Relaxed point defects in Zn2GaO2N (Cmc21)

Each is one defect in a periodic cell, named by the atoms that it adds and removes. Nearby atoms may have rearranged, and its site needn't be the most stable one. Unless it was free, the lattice is the bulk crystal's, which may come from another functional.

One O vacancy (Ga12N12O23Zn24, charge +2), relaxed in r2SCAN+rVV10:
71
Lattice="-9.5863 0 0 -4.7932 -8.3554 0 0 0 10.391" pbc="T T T"
Zn -7.996 -0.923 0.016
Zn -1.572 -0.926 0.014
N -9.588 -3.788 1.893
N -6.384 -3.776 1.882
N -3.203 -3.775 1.88
O -11.198 -6.455 1.991
O -7.979 -6.456 1.991
O -4.798 -6.417 1.992
O -7.973 -0.881 2.003
O -1.609 -0.883 2
Ga -11.186 -4.6 2.572
Ga -7.988 -4.6 2.571
Ga -4.792 -4.59 2.58
Zn -9.586 -1.925 2.56
Zn -12.819 -7.4 2.655
Zn -6.364 -7.403 2.657
Zn -6.665 -2.07 2.703
Zn -2.922 -2.069 2.698
Zn -9.589 -7.108 2.773
N -11.181 -4.591 4.482
N -7.984 -4.59 4.481
N -4.79 -4.578 4.484
O -12.782 -7.456 4.609
O -9.583 -7.492 4.623
O -6.386 -7.458 4.61
O -9.574 -1.933 4.566
O -6.378 -1.922 4.61
O -3.186 -1.921 4.61
Zn -11.209 -6.435 5.21
Zn -7.956 -6.434 5.209
Zn -4.79 -6.429 5.185
Ga -9.582 -3.773 5.172
Ga -6.382 -3.799 5.194
Ga -3.195 -3.798 5.192
Zn -4.779 -0.965 5.3
Zn -8.007 -0.928 5.251
Zn -1.552 -0.93 5.251
N -9.587 -3.788 7.084
N -6.395 -3.799 7.092
N -3.195 -3.8 7.091
O -11.197 -6.439 7.203
O -7.99 -6.44 7.202
O -4.801 -6.434 7.192
O -8.005 -0.9 7.205
O -1.581 -0.903 7.204
O -4.793 -0.912 7.282
Zn -6.445 -1.951 7.722
Zn -3.144 -1.952 7.719
Zn -12.804 -7.417 7.831
Zn -9.595 -7.378 7.804
Zn -6.386 -7.42 7.828
Ga -11.18 -4.593 7.774
Ga -7.995 -4.595 7.777
Ga -4.796 -4.6 7.773
Zn -9.587 -1.941 7.784
N -11.18 -4.577 9.69
N -7.988 -4.577 9.692
N -4.793 -4.567 9.686
O -6.386 -7.451 9.801
O -12.786 -7.447 9.803
O -9.587 -7.441 9.828
O -9.577 -1.927 9.802
O -6.409 -1.926 9.783
O -3.16 -1.93 9.783
Zn -4.783 -0.96 9.932
Ga -3.193 -3.772 10.349
Zn -11.204 -6.428 10.351
Zn -7.966 -6.429 10.351
Zn -4.794 -6.424 10.361
Ga -9.583 -3.767 10.362
Ga -6.388 -3.769 10.35

One N vacancy (Ga12N11O24Zn24, charge +3), loosely relaxed in r2SCAN+rVV10:
71
Lattice="-9.5863 0 0 -4.7932 -8.3554 0 0 0 10.391" pbc="T T T"
Zn -4.786 -0.937 0.022
N -6.385 -3.764 1.877
N -3.197 -3.76 1.874
O -11.156 -6.431 1.984
O -8.022 -6.43 1.985
O -4.797 -6.436 2.005
O -7.978 -0.937 1.973
O -4.794 -0.913 1.995
O -1.612 -0.935 1.973
Zn -12.783 -7.441 2.603
Zn -6.396 -7.44 2.605
Ga -4.789 -4.599 2.583
Zn -6.371 -1.916 2.598
Zn -3.221 -1.914 2.598
Zn -9.591 -7.464 2.664
Ga -11.501 -4.78 2.716
Ga -7.671 -4.781 2.716
Zn -9.589 -1.504 2.777
N -11.175 -4.58 4.516
N -7.986 -4.581 4.518
N -4.786 -4.567 4.486
O -12.78 -7.45 4.563
O -9.583 -7.449 4.611
O -6.385 -7.446 4.564
O -9.577 -1.921 4.638
O -6.383 -1.92 4.588
O -3.184 -1.915 4.589
Zn -11.181 -6.476 5.213
Zn -7.985 -6.477 5.215
Zn -4.786 -6.431 5.178
Ga -9.58 -3.757 5.201
Ga -6.356 -3.731 5.206
Ga -3.215 -3.726 5.206
Zn -4.785 -0.935 5.244
Zn -7.93 -0.907 5.266
Zn -1.632 -0.904 5.265
N -9.585 -3.789 7.126
N -6.383 -3.784 7.1
N -3.203 -3.782 7.099
O -11.192 -6.454 7.199
O -7.989 -6.455 7.201
O -4.797 -6.44 7.183
O -7.973 -0.9 7.212
O -4.794 -0.917 7.198
O -1.614 -0.899 7.212
Ga -11.216 -4.629 7.722
Ga -7.954 -4.631 7.723
Zn -9.588 -1.876 7.684
Zn -12.803 -7.42 7.839
Zn -9.593 -7.445 7.823
Zn -6.38 -7.42 7.839
Ga -4.792 -4.612 7.775
Zn -6.38 -1.925 7.779
Zn -3.211 -1.924 7.778
N -11.2 -4.586 9.688
N -7.967 -4.588 9.69
N -4.789 -4.58 9.69
O -9.582 -7.456 9.794
O -12.778 -7.439 9.813
O -6.387 -7.438 9.814
O -9.581 -1.895 9.791
O -6.38 -1.932 9.792
O -3.191 -1.928 9.79
Ga -9.583 -3.725 9.895
Zn -11.167 -6.454 10.331
Zn -7.998 -6.454 10.334
Ga -6.371 -3.753 10.345
Ga -3.207 -3.748 10.343
Zn -4.788 -6.43 10.363
Zn -7.951 -0.926 10.377
Zn -1.619 -0.924 10.377

One N vacancy (Ga12N11O24Zn24, charge +1), loosely relaxed in r2SCAN+rVV10:
71
Lattice="-9.5863 0 0 -4.7932 -8.3554 0 0 0 10.391" pbc="T T T"
Zn -7.965 -0.936 0.024
Zn -4.783 -0.932 0.022
Zn -1.607 -0.929 0.028
N -6.389 -3.766 1.88
N -3.193 -3.767 1.885
O -11.171 -6.414 1.995
O -8.002 -6.415 1.995
O -4.793 -6.443 1.997
O -8.005 -0.942 2.006
O -4.791 -0.896 1.998
O -1.579 -0.941 2.008
Zn -12.784 -7.434 2.625
Zn -9.587 -7.425 2.643
Zn -6.39 -7.434 2.629
Ga -11.204 -4.591 2.57
Ga -7.96 -4.595 2.573
Ga -4.794 -4.608 2.583
Zn -9.585 -1.961 2.554
Zn -6.373 -1.917 2.589
Zn -3.209 -1.916 2.59
N -11.165 -4.564 4.471
N -8.002 -4.565 4.473
N -4.79 -4.574 4.491
O -9.579 -1.943 4.543
O -12.777 -7.452 4.594
O -6.391 -7.453 4.596
O -9.585 -7.445 4.608
O -6.386 -1.917 4.596
O -3.187 -1.918 4.597
Zn -11.183 -6.428 5.175
Zn -7.983 -6.43 5.176
Zn -4.789 -6.433 5.174
Ga -9.583 -3.759 5.196
Ga -6.387 -3.756 5.171
Ga -3.192 -3.757 5.169
Zn -7.987 -0.936 5.23
Zn -4.785 -0.931 5.236
Zn -1.581 -0.939 5.228
N -9.586 -3.777 7.1
N -6.398 -3.789 7.089
N -3.19 -3.788 7.086
O -11.189 -6.428 7.198
O -7.993 -6.428 7.198
O -4.797 -6.44 7.191
O -7.998 -0.911 7.202
O -4.793 -0.907 7.203
O -1.588 -0.91 7.2
Zn -12.788 -7.424 7.819
Zn -9.592 -7.424 7.817
Zn -6.395 -7.423 7.819
Ga -11.18 -4.589 7.776
Ga -7.995 -4.59 7.779
Ga -4.794 -4.599 7.76
Zn -9.588 -1.926 7.788
Zn -6.391 -1.926 7.759
Zn -3.196 -1.926 7.759
N -11.177 -4.572 9.714
N -7.992 -4.569 9.72
N -4.788 -4.576 9.679
O -12.781 -7.455 9.8
O -6.385 -7.451 9.8
O -9.582 -7.448 9.793
O -9.582 -1.938 9.84
O -6.38 -1.92 9.781
O -3.189 -1.92 9.781
Zn -11.182 -6.447 10.355
Zn -7.982 -6.444 10.357
Zn -4.788 -6.429 10.364
Ga -9.586 -3.766 10.389
Ga -6.374 -3.753 10.355
Ga -3.204 -3.753 10.358

One N vacancy (Ga12N11O24Zn24, charge -1), loosely relaxed in r2SCAN+rVV10:
71
Lattice="-9.5863 0 0 -4.7932 -8.3554 0 0 0 10.391" pbc="T T T"
Ga -6.406 -3.744 0.013
Ga -3.191 -3.745 0.007
Ga -9.621 -3.567 0.042
Zn -7.976 -0.891 0.025
Zn -4.786 -0.921 0.036
Zn -1.605 -0.89 0.031
N -6.436 -3.824 1.931
N -3.15 -3.821 1.926
O -11.171 -6.464 1.988
O -7.984 -6.477 1.987
O -4.785 -6.448 1.998
O -8.007 -0.961 2.005
O -4.801 -0.944 2.011
O -1.586 -0.949 2.005
Zn -9.599 -2.118 2.365
Zn -12.786 -7.457 2.611
Zn -9.573 -7.456 2.638
Zn -6.378 -7.456 2.622
Ga -8.065 -4.663 2.624
Ga -11.095 -4.639 2.6
Ga -4.792 -4.62 2.597
Zn -6.395 -1.956 2.591
Zn -3.191 -1.947 2.581
O -9.576 -1.993 4.437
N -11.171 -4.592 4.515
N -7.968 -4.605 4.539
N -4.783 -4.583 4.511
O -12.775 -7.462 4.584
O -9.575 -7.469 4.616
O -6.376 -7.459 4.599
O -6.378 -1.946 4.603
O -3.194 -1.943 4.596
Zn -1.559 -0.969 5.147
Zn -11.174 -6.46 5.181
Zn -7.974 -6.466 5.212
Zn -4.781 -6.446 5.181
Ga -9.569 -3.782 5.182
Ga -6.376 -3.776 5.211
Ga -3.184 -3.773 5.19
Zn -8.012 -0.968 5.153
Zn -4.784 -0.955 5.24
N -6.399 -3.775 7.131
N -3.19 -3.779 7.11
N -9.587 -3.75 7.088
O -7.971 -0.885 7.127
O -1.613 -0.886 7.122
O -11.18 -6.413 7.204
O -7.997 -6.404 7.235
O -4.793 -6.421 7.202
O -4.791 -0.904 7.211
Zn -9.589 -1.873 7.706
Zn -12.781 -7.421 7.813
Zn -9.59 -7.419 7.825
Zn -6.394 -7.423 7.813
Ga -11.168 -4.57 7.791
Ga -8.013 -4.559 7.816
Ga -4.793 -4.582 7.794
Zn -6.401 -1.905 7.778
Zn -3.182 -1.911 7.771
N -11.16 -4.522 9.719
N -8.047 -4.498 9.747
N -4.8 -4.548 9.715
O -9.582 -1.777 9.677
O -12.765 -7.407 9.791
O -9.585 -7.44 9.798
O -6.41 -7.406 9.787
O -6.389 -1.908 9.803
O -3.192 -1.912 9.793
Zn -11.162 -6.397 10.354
Zn -8.004 -6.388 10.363
Zn -4.795 -6.42 10.368

One N vacancy (Ga12N11O24Zn24, charge +2, atomic moments summing to 0.6 μB), loosely relaxed in r2SCAN+rVV10:
71
Lattice="-9.5863 0 0 -4.7932 -8.3554 0 0 0 10.391" pbc="T T T"
Zn -7.956 -0.932 0.008
Zn -4.785 -0.934 0.019
Zn -1.615 -0.93 0.012
N -6.382 -3.764 1.872
N -3.2 -3.764 1.876
O -11.165 -6.428 1.992
O -8.009 -6.429 1.991
O -4.795 -6.443 1.998
O -7.981 -0.928 1.991
O -4.792 -0.904 1.993
O -1.606 -0.928 1.993
Zn -12.78 -7.425 2.623
Zn -6.393 -7.426 2.626
Ga -11.316 -4.664 2.618
Ga -7.844 -4.67 2.62
Ga -4.791 -4.612 2.583
Zn -6.367 -1.919 2.592
Zn -3.221 -1.918 2.592
Zn -9.588 -7.445 2.654
Zn -9.587 -1.692 2.685
N -11.168 -4.568 4.487
N -7.997 -4.57 4.487
N -4.789 -4.572 4.486
O -12.778 -7.452 4.585
O -6.387 -7.451 4.587
O -9.583 -7.446 4.61
O -9.579 -1.929 4.603
O -6.385 -1.918 4.591
O -3.185 -1.916 4.592
Zn -11.18 -6.446 5.185
Zn -7.983 -6.447 5.187
Zn -4.788 -6.432 5.176
Ga -9.581 -3.761 5.2
Ga -6.374 -3.747 5.179
Ga -3.202 -3.745 5.178
Zn -4.785 -0.932 5.24
Zn -7.958 -0.922 5.252
Zn -1.608 -0.922 5.254
N -9.587 -3.78 7.111
N -6.394 -3.788 7.088
N -3.193 -3.787 7.088
O -11.188 -6.437 7.194
O -7.992 -6.438 7.195
O -4.797 -6.442 7.186
O -7.989 -0.909 7.211
O -4.794 -0.912 7.201
O -1.599 -0.909 7.213
Zn -12.791 -7.422 7.824
Zn -9.592 -7.433 7.818
Zn -6.391 -7.421 7.825
Ga -11.192 -4.606 7.753
Ga -7.98 -4.607 7.753
Ga -4.793 -4.606 7.759
Zn -9.588 -1.907 7.757
Zn -6.386 -1.928 7.767
Zn -3.204 -1.927 7.767
N -11.195 -4.588 9.706
N -7.975 -4.588 9.708
N -4.788 -4.582 9.677
O -12.782 -7.453 9.801
O -9.583 -7.451 9.792
O -6.384 -7.451 9.803
O -9.581 -1.93 9.837
O -6.38 -1.927 9.784
O -3.191 -1.925 9.784
Ga -9.585 -3.764 10.169
Ga -6.367 -3.753 10.346
Ga -3.211 -3.751 10.35
Zn -11.181 -6.462 10.352
Zn -7.986 -6.461 10.352
Zn -4.789 -6.433 10.361

One Zn vacancy (Ga12N12O24Zn23, charge -2), loosely relaxed in r2SCAN+rVV10:
71
Lattice="-9.5863 0 0 -4.7932 -8.3554 0 0 0 10.391" pbc="T T T"
Zn -7.908 -0.943 0.023
Zn -1.658 -0.94 0.02
N -9.588 -3.786 1.896
N -6.396 -3.792 1.885
N -3.193 -3.791 1.886
O -11.203 -6.423 2.012
O -7.979 -6.421 2.011
O -4.797 -6.432 2.015
O -8.005 -0.899 2.01
O -1.58 -0.897 2.009
O -4.795 -0.91 2.366
Zn -6.379 -1.922 2.507
Zn -3.208 -1.919 2.506
Zn -12.78 -7.424 2.629
Zn -9.59 -7.413 2.573
Zn -6.402 -7.422 2.628
Ga -11.191 -4.588 2.572
Ga -7.986 -4.587 2.574
Ga -4.794 -4.577 2.568
Zn -9.588 -1.928 2.563
N -11.181 -4.573 4.491
N -7.988 -4.572 4.493
N -4.791 -4.567 4.488
O -12.784 -7.449 4.609
O -9.584 -7.392 4.605
O -6.384 -7.447 4.608
O -9.58 -1.922 4.592
O -6.425 -1.942 4.595
O -3.147 -1.941 4.593
Zn -4.785 -0.927 5.074
Zn -11.176 -6.426 5.187
Zn -7.991 -6.426 5.189
Zn -4.789 -6.42 5.176
Ga -9.584 -3.762 5.179
Ga -6.391 -3.757 5.177
Ga -3.188 -3.756 5.178
Zn -7.978 -0.94 5.24
Zn -1.593 -0.938 5.24
N -9.587 -3.784 7.095
N -6.396 -3.794 7.086
N -3.196 -3.792 7.086
O -4.795 -0.915 7.076
O -11.188 -6.449 7.194
O -7.997 -6.449 7.196
O -4.797 -6.443 7.192
O -7.996 -0.909 7.201
O -1.591 -0.904 7.199
Zn -12.78 -7.43 7.842
Zn -6.405 -7.427 7.842
Ga -11.188 -4.605 7.785
Ga -7.989 -4.607 7.787
Ga -4.796 -4.591 7.776
Zn -9.591 -1.927 7.81
Zn -6.352 -1.916 7.806
Zn -3.242 -1.911 7.805
Zn -9.599 -7.509 7.901
N -11.184 -4.595 9.693
N -7.986 -4.595 9.697
N -4.79 -4.582 9.685
O -6.468 -1.98 9.735
O -3.097 -1.98 9.73
O -12.796 -7.445 9.809
O -9.583 -7.411 9.799
O -6.369 -7.442 9.809
O -9.578 -1.915 9.812
Ga -6.385 -3.726 10.348
Ga -3.195 -3.724 10.348
Zn -11.14 -6.469 10.359
Zn -8.025 -6.471 10.355
Zn -4.788 -6.419 10.377
Ga -9.585 -3.767 10.36

One Zn vacancy (Ga12N12O24Zn23, charge -1, atomic moments summing to 0.9 μB), loosely relaxed in r2SCAN+rVV10:
71
Lattice="-9.5863 0 0 -4.7932 -8.3554 0 0 0 10.391" pbc="T T T"
Zn -7.949 -0.947 0.028
Zn -1.669 -0.948 0.028
N -9.586 -3.787 1.897
N -6.394 -3.791 1.889
N -3.192 -3.79 1.887
O -11.197 -6.425 2.003
O -7.975 -6.425 1.998
O -4.794 -6.433 2.012
O -8.006 -0.903 2.006
O -1.582 -0.902 2.007
O -4.797 -0.904 2.333
Zn -6.38 -1.917 2.517
Zn -3.214 -1.917 2.51
Zn -12.778 -7.427 2.632
Zn -9.591 -7.411 2.596
Zn -6.394 -7.428 2.632
Ga -11.19 -4.59 2.58
Ga -7.986 -4.59 2.581
Ga -4.789 -4.584 2.576
Zn -9.59 -1.927 2.576
N -11.18 -4.573 4.497
N -7.987 -4.575 4.495
N -4.792 -4.569 4.493
O -12.781 -7.449 4.608
O -9.58 -7.396 4.618
O -6.382 -7.449 4.609
O -9.58 -1.924 4.599
O -6.422 -1.941 4.597
O -3.154 -1.939 4.592
Zn -4.786 -0.929 5.079
Zn -11.179 -6.427 5.187
Zn -7.983 -6.428 5.184
Zn -4.787 -6.424 5.174
Ga -9.583 -3.762 5.181
Ga -6.39 -3.756 5.176
Ga -3.19 -3.753 5.177
Zn -7.98 -0.939 5.238
Zn -1.595 -0.94 5.236
N -9.59 -3.789 7.1
N -6.394 -3.794 7.091
N -3.197 -3.792 7.089
O -4.801 -0.912 7.094
O -11.183 -6.45 7.201
O -7.989 -6.45 7.201
O -4.794 -6.444 7.195
O -7.996 -0.913 7.204
O -1.597 -0.911 7.2
Zn -12.779 -7.432 7.828
Zn -6.391 -7.435 7.831
Ga -11.191 -4.608 7.782
Ga -7.991 -4.608 7.771
Ga -4.792 -4.598 7.774
Zn -9.592 -1.927 7.794
Zn -6.356 -1.916 7.786
Zn -3.235 -1.916 7.803
Zn -9.581 -7.494 7.856
N -11.184 -4.594 9.697
N -7.987 -4.602 9.692
N -4.787 -4.589 9.686
O -6.516 -2.001 9.721
O -3.122 -1.968 9.735
O -12.784 -7.449 9.806
O -6.365 -7.448 9.805
O -9.568 -7.315 9.764
O -9.591 -1.921 9.806
Zn -11.17 -6.461 10.367
Zn -7.976 -6.469 10.374
Zn -4.781 -6.428 10.382
Ga -9.589 -3.757 10.372
Ga -6.361 -3.735 10.368
Ga -3.197 -3.711 10.356

One Ga vacancy (Ga11N12O24Zn24, charge -3), loosely relaxed in r2SCAN+rVV10:
71
Lattice="-9.5863 0 0 -4.7932 -8.3554 0 0 0 10.391" pbc="T T T"
Zn -8.006 -0.971 0.037
Zn -4.783 -0.957 0.047
Zn -1.564 -0.973 0.038
N -6.387 -3.782 1.893
N -3.206 -3.785 1.895
O -11.193 -6.451 2.016
O -8.001 -6.45 2.014
O -4.804 -6.432 2.002
N -9.592 -3.775 1.995
O -7.975 -0.885 2.032
O -4.794 -0.912 2.029
O -1.614 -0.887 2.032
Ga -11.149 -4.569 2.528
Ga -8.03 -4.567 2.523
Zn -9.587 -1.959 2.495
Zn -12.792 -7.403 2.619
Zn -9.597 -7.413 2.622
Zn -6.405 -7.404 2.617
Ga -4.798 -4.586 2.558
Zn -6.407 -1.939 2.565
Zn -3.183 -1.942 2.567
N -11.207 -4.593 4.482
N -7.963 -4.593 4.478
N -4.793 -4.585 4.482
O -12.793 -7.453 4.603
O -9.588 -7.464 4.603
O -6.385 -7.455 4.601
O -9.579 -1.904 4.597
O -6.382 -1.916 4.591
O -3.192 -1.919 4.593
Ga -9.583 -3.772 5.115
Zn -11.188 -6.427 5.177
Zn -7.986 -6.425 5.176
Zn -4.796 -6.431 5.201
Ga -6.391 -3.772 5.167
Ga -3.193 -3.775 5.169
Zn -7.993 -0.942 5.241
Zn -4.786 -0.944 5.244
Zn -1.578 -0.944 5.239
N -9.589 -3.798 7.028
N -6.384 -3.772 7.065
N -3.207 -3.774 7.068
O -11.193 -6.467 7.167
O -8 -6.467 7.166
O -4.801 -6.444 7.215
O -7.976 -0.894 7.192
O -4.793 -0.909 7.209
O -1.609 -0.895 7.191
Zn -9.598 -7.412 7.848
Ga -11.173 -4.585 7.809
Ga -8.004 -4.584 7.808
Ga -4.797 -4.578 7.793
Zn -9.589 -2 7.843
Zn -6.408 -1.935 7.791
Zn -3.182 -1.936 7.791
Zn -12.778 -7.427 7.898
Zn -6.417 -7.425 7.898
N -11.254 -4.613 9.638
N -7.904 -4.618 9.634
N -4.791 -4.552 9.697
O -9.578 -1.665 9.692
O -9.591 -7.486 9.812
O -6.369 -1.911 9.796
O -3.201 -1.914 9.795
O -12.754 -7.438 9.854
O -6.424 -7.441 9.853
Zn -4.799 -6.423 10.339
Ga -6.436 -3.787 10.349
Zn -11.133 -6.349 10.366
Zn -8.052 -6.348 10.365
Ga -3.142 -3.791 10.351

One Ga vacancy (Ga11N12O24Zn24, charge -2, atomic moments summing to 0.7 μB), loosely relaxed in r2SCAN+rVV10:
71
Lattice="-9.5863 0 0 -4.7932 -8.3554 0 0 0 10.391" pbc="T T T"
Zn -8.016 -0.961 0.036
Zn -1.561 -0.966 0.037
Zn -4.787 -0.937 0.05
N -6.387 -3.783 1.907
N -3.202 -3.784 1.903
O -11.192 -6.454 2.014
O -7.99 -6.453 2.017
O -4.799 -6.432 2.008
N -9.585 -3.797 1.953
O -7.976 -0.892 2.025
O -4.793 -0.91 2.026
O -1.609 -0.895 2.025
Ga -11.144 -4.576 2.533
Ga -8.03 -4.576 2.539
Zn -9.585 -1.976 2.477
Zn -12.791 -7.415 2.627
Zn -9.592 -7.415 2.631
Zn -6.394 -7.418 2.628
Ga -4.795 -4.589 2.574
Zn -6.405 -1.932 2.579
Zn -3.184 -1.934 2.577
N -11.205 -4.587 4.482
N -7.967 -4.587 4.487
N -4.794 -4.582 4.494
O -12.79 -7.451 4.607
O -9.586 -7.457 4.609
O -6.384 -7.453 4.607
O -9.58 -1.912 4.578
O -6.382 -1.917 4.599
O -3.194 -1.917 4.596
Ga -9.586 -3.766 5.116
Zn -11.188 -6.426 5.172
Zn -7.983 -6.427 5.175
Zn -4.794 -6.432 5.199
Ga -6.391 -3.767 5.172
Ga -3.194 -3.767 5.167
Zn -7.998 -0.943 5.23
Zn -4.787 -0.939 5.241
Zn -1.574 -0.946 5.229
N -9.596 -3.785 7.04
N -6.386 -3.775 7.081
N -3.213 -3.773 7.073
O -11.194 -6.455 7.174
O -7.998 -6.45 7.18
O -4.802 -6.444 7.219
O -7.978 -0.895 7.185
O -4.796 -0.907 7.208
O -1.616 -0.895 7.184
Zn -9.598 -7.415 7.834
Ga -11.181 -4.584 7.767
Ga -8.012 -4.578 7.766
Ga -4.798 -4.586 7.786
Zn -9.594 -1.97 7.828
Zn -6.408 -1.927 7.785
Zn -3.187 -1.928 7.784
Zn -12.782 -7.434 7.884
Zn -6.412 -7.432 7.885
N -11.308 -4.647 9.619
N -7.856 -4.648 9.621
N -4.796 -4.567 9.699
O -9.58 -1.689 9.693
O -9.587 -7.467 9.804
O -12.749 -7.427 9.846
O -6.423 -7.431 9.845
O -6.373 -1.906 9.797
O -3.206 -1.909 9.796
Zn -11.136 -6.38 10.385
Zn -8.035 -6.383 10.389
Zn -4.795 -6.437 10.359
Ga -3.163 -3.752 10.377
Ga -6.417 -3.746 10.383

One interstitial O atom (Ga12N12O25Zn24, charge -2), loosely relaxed in r2SCAN+rVV10:
73
Lattice="-9.5863 0 0 -4.7932 -8.3554 0 0 0 10.391" pbc="T T T"
Ga -3.192 -3.801 0.027
Zn -4.763 -0.963 0.007
Zn -11.127 -6.429 0.086
Zn -4.845 -6.428 0.087
N -9.586 -3.832 1.88
N -6.396 -3.83 1.882
N -3.197 -3.78 1.946
O -7.99 -0.895 1.892
O -7.993 -6.458 2.004
O -4.742 -0.869 1.968
O -1.651 -0.869 1.952
O -11.158 -6.418 2.095
O -4.832 -6.418 2.095
Zn -9.609 -1.928 2.384
Zn -6.375 -1.927 2.39
Zn -12.788 -7.429 2.549
Ga -7.99 -4.604 2.59
Zn -3.194 -1.916 2.618
Zn -9.575 -7.432 2.691
Zn -6.415 -7.437 2.688
Ga -11.166 -4.56 2.655
Ga -4.815 -4.559 2.655
O -9.757 -1.861 4.324
O -6.21 -1.862 4.333
N -7.986 -4.584 4.476
O -12.78 -7.401 4.564
N -11.144 -4.506 4.559
N -4.833 -4.506 4.558
O -3.187 -1.904 4.628
O -9.579 -7.421 4.656
O -6.396 -7.423 4.653
Zn -7.982 -0.909 4.901
Zn -11.174 -6.369 5.186
Zn -7.986 -6.38 5.214
Zn -4.8 -6.371 5.184
Ga -3.194 -3.752 5.214
Ga -9.465 -3.579 5.246
Ga -6.508 -3.579 5.248
Zn -4.791 -0.923 5.234
Zn -1.58 -0.925 5.236
O -7.995 -2.33 6.076
N -3.198 -3.824 7.13
O -11.214 -6.487 7.206
O -7.991 -6.518 7.225
O -4.772 -6.486 7.207
N -9.637 -3.918 7.164
N -6.341 -3.912 7.166
O -4.822 -0.969 7.205
O -1.559 -0.972 7.204
Zn -9.455 -1.997 7.701
Zn -6.502 -1.992 7.714
Zn -9.619 -7.477 7.819
Zn -6.365 -7.48 7.817
Ga -11.208 -4.647 7.816
Ga -7.989 -4.645 7.781
Ga -4.772 -4.648 7.818
Zn -3.191 -1.963 7.767
Zn -12.785 -7.325 8.007
O -7.983 -0.819 8.139
N -11.201 -4.621 9.727
N -7.986 -4.625 9.701
N -4.772 -4.621 9.728
O -9.585 -7.471 9.796
O -6.386 -7.471 9.793
O -3.187 -1.972 9.779
O -9.649 -2.009 9.861
O -6.303 -2.004 9.87
O -12.78 -7.314 10.036
Zn -7.979 -0.939 10.204
Zn -7.984 -6.468 10.382
Ga -9.59 -3.817 10.365
Ga -6.381 -3.815 10.366
Zn -1.601 -0.967 10.381

One interstitial O atom (Ga12N12O25Zn24, charge -1, atomic moments summing to 0.9 μB), loosely relaxed in r2SCAN+rVV10:
73
Lattice="-9.5863 0 0 -4.7932 -8.3554 0 0 0 10.391" pbc="T T T"
Zn -11.118 -6.427 0.049
Ga -3.192 -3.805 0
Zn -4.759 -0.961 0.028
Zn -1.611 -0.965 0.025
Zn -4.857 -6.427 0.05
N -9.586 -3.834 1.881
N -6.394 -3.834 1.882
N -3.197 -3.798 1.918
O -7.989 -0.918 1.928
O -7.994 -6.451 2.015
O -4.755 -0.889 1.996
O -1.636 -0.89 1.993
O -11.151 -6.432 2.056
O -4.838 -6.434 2.056
Zn -9.61 -1.946 2.43
Zn -6.37 -1.947 2.429
Zn -12.788 -7.422 2.508
Ga -11.175 -4.586 2.616
Ga -7.99 -4.599 2.591
Ga -4.806 -4.587 2.616
Zn -3.196 -1.94 2.602
Zn -9.575 -7.437 2.678
Zn -6.416 -7.438 2.679
O -9.681 -1.923 4.407
O -6.278 -1.927 4.408
O -12.779 -7.391 4.515
N -11.172 -4.556 4.522
N -4.799 -4.558 4.522
N -7.986 -4.54 4.503
O -9.574 -7.44 4.646
O -6.399 -7.443 4.646
O -3.187 -1.921 4.615
Zn -7.977 -0.891 4.854
Zn -11.177 -6.412 5.177
Zn -7.985 -6.387 5.197
Zn -4.793 -6.414 5.177
Ga -3.191 -3.765 5.198
Ga -9.563 -3.685 5.205
Ga -6.406 -3.687 5.205
Zn -4.798 -0.944 5.229
Zn -1.573 -0.946 5.231
O -7.987 -1.929 6.378
N -9.624 -3.871 7.117
N -6.356 -3.872 7.118
N -3.196 -3.816 7.11
O -11.207 -6.48 7.197
O -7.994 -6.489 7.206
O -4.781 -6.481 7.196
O -4.809 -0.953 7.2
O -1.575 -0.953 7.201
Zn -9.605 -7.465 7.818
Zn -6.384 -7.465 7.816
Ga -11.195 -4.632 7.786
Ga -7.99 -4.626 7.762
Ga -4.783 -4.633 7.786
Zn -9.526 -1.967 7.762
Zn -6.441 -1.969 7.765
Zn -3.193 -1.958 7.772
Zn -12.787 -7.28 8.008
O -7.981 -0.784 8.221
N -11.192 -4.616 9.697
N -7.987 -4.615 9.681
N -4.781 -4.616 9.697
O -9.576 -7.476 9.793
O -6.398 -7.479 9.793
O -3.188 -1.969 9.783
O -9.65 -1.997 9.872
O -6.307 -1.996 9.878
O -12.781 -7.333 10.031
Zn -7.979 -0.948 10.276
Zn -7.985 -6.457 10.381
Ga -9.589 -3.815 10.364
Ga -6.383 -3.814 10.365
